Ba3BiAsS8 (P3m1)

Ba3BiAsS8 was built from Ba3As2S8 (P-3m1; itself a constructed crystal) by replacing 50% of the As by Bi in an ordered pattern.

VASP relaxed the cell in HSE06, with PBE PAW potentials (S, As, Ba_sv_GW, Bi_d), a 520 eV cutoff, Gaussian smearing of 0.02 eV, 25% exact exchange screened at 0.2 1/Å, and energies, forces and stresses corrected to twice the k-points along each axis by r2SCAN's change. A copy was also relaxed with r2SCAN (VASP).

Computing times, on virtual CPUs of a shared Intel Xeon server
Method | k-points | One run
HSE06 (VASP) | 3×3×2 | 4.7 min on 12 CPUs
r2SCAN (VASP) | 5×5×3 | 5 min on 2 CPUs
LAK (VASP) | 5×5×3 | 4 min on 4 CPUs
MS1 (VASP) | 5×5×3 | 4.6 min on 2 CPUs
sX-LDA (VASP) | 3×3×2 | 8.7 min on 8 CPUs
One run is the wall time to compute the 13-atom cell from scratch, at fixed geometry with those k-points, plus any analysis of its bands, orbitals and charges, which differs between methods. Semilocal runs correct the energies, forces and stresses of HSE06 (VASP) for a coarse k-mesh, and a single run's time leaves them out.

A machine-learned potential finds that this structure, once disturbed, distorts and gains at least 113 meV per atom. Spin-orbit coupling is left out of the properties listed below, though the crystal holds Bi. The formation energy's elemental references include the S8 molecule. The HSE06 k-mesh is coarse, which can put its gap about 0.05 eV off.

Trigonal, P3m1 (No. 156), with a = 6.924 Å, c = 8.962 Å
S 1b (1/3, 2/3, 0.060), 1c (2/3, 1/3, 0.969), 3d (0.1527, 0.3054, 0.681), 3d (0.3367, 0.1683, 0.305)
Bi 1b (1/3, 2/3, 0.797)
As 1c (2/3, 1/3, 0.208)
Ba 1a (0, 0, 0.004), 1b (1/3, 2/3, 0.385), 1c (2/3, 1/3, 0.618)

Method | Band gap (eV) | Formation energy (eV/atom) | Volume per atom (Å³) | Harmonic-mean electron mass (m_e)
HSE06 | 1.46 | −1.073 | 28.62 | n/a
r2SCAN | 0.67 | −1.176 | 28.63 | 0.275

In HSE06 the gap is nearly direct; the valence edge is mainly S p; the conduction edge is mainly S p and Bi s. Local-orbital PBEsol in the program SIESTA disagrees on the band gap, giving 0.00 eV. PBEsol+D3(BJ) in the program GPAW disagrees on the band gap, giving 0.00 eV.

At 0 K, the machine-learned potential PET-OMat-S finds it unstable, with imaginary vibration at the zone centre (down to 73i cm⁻¹).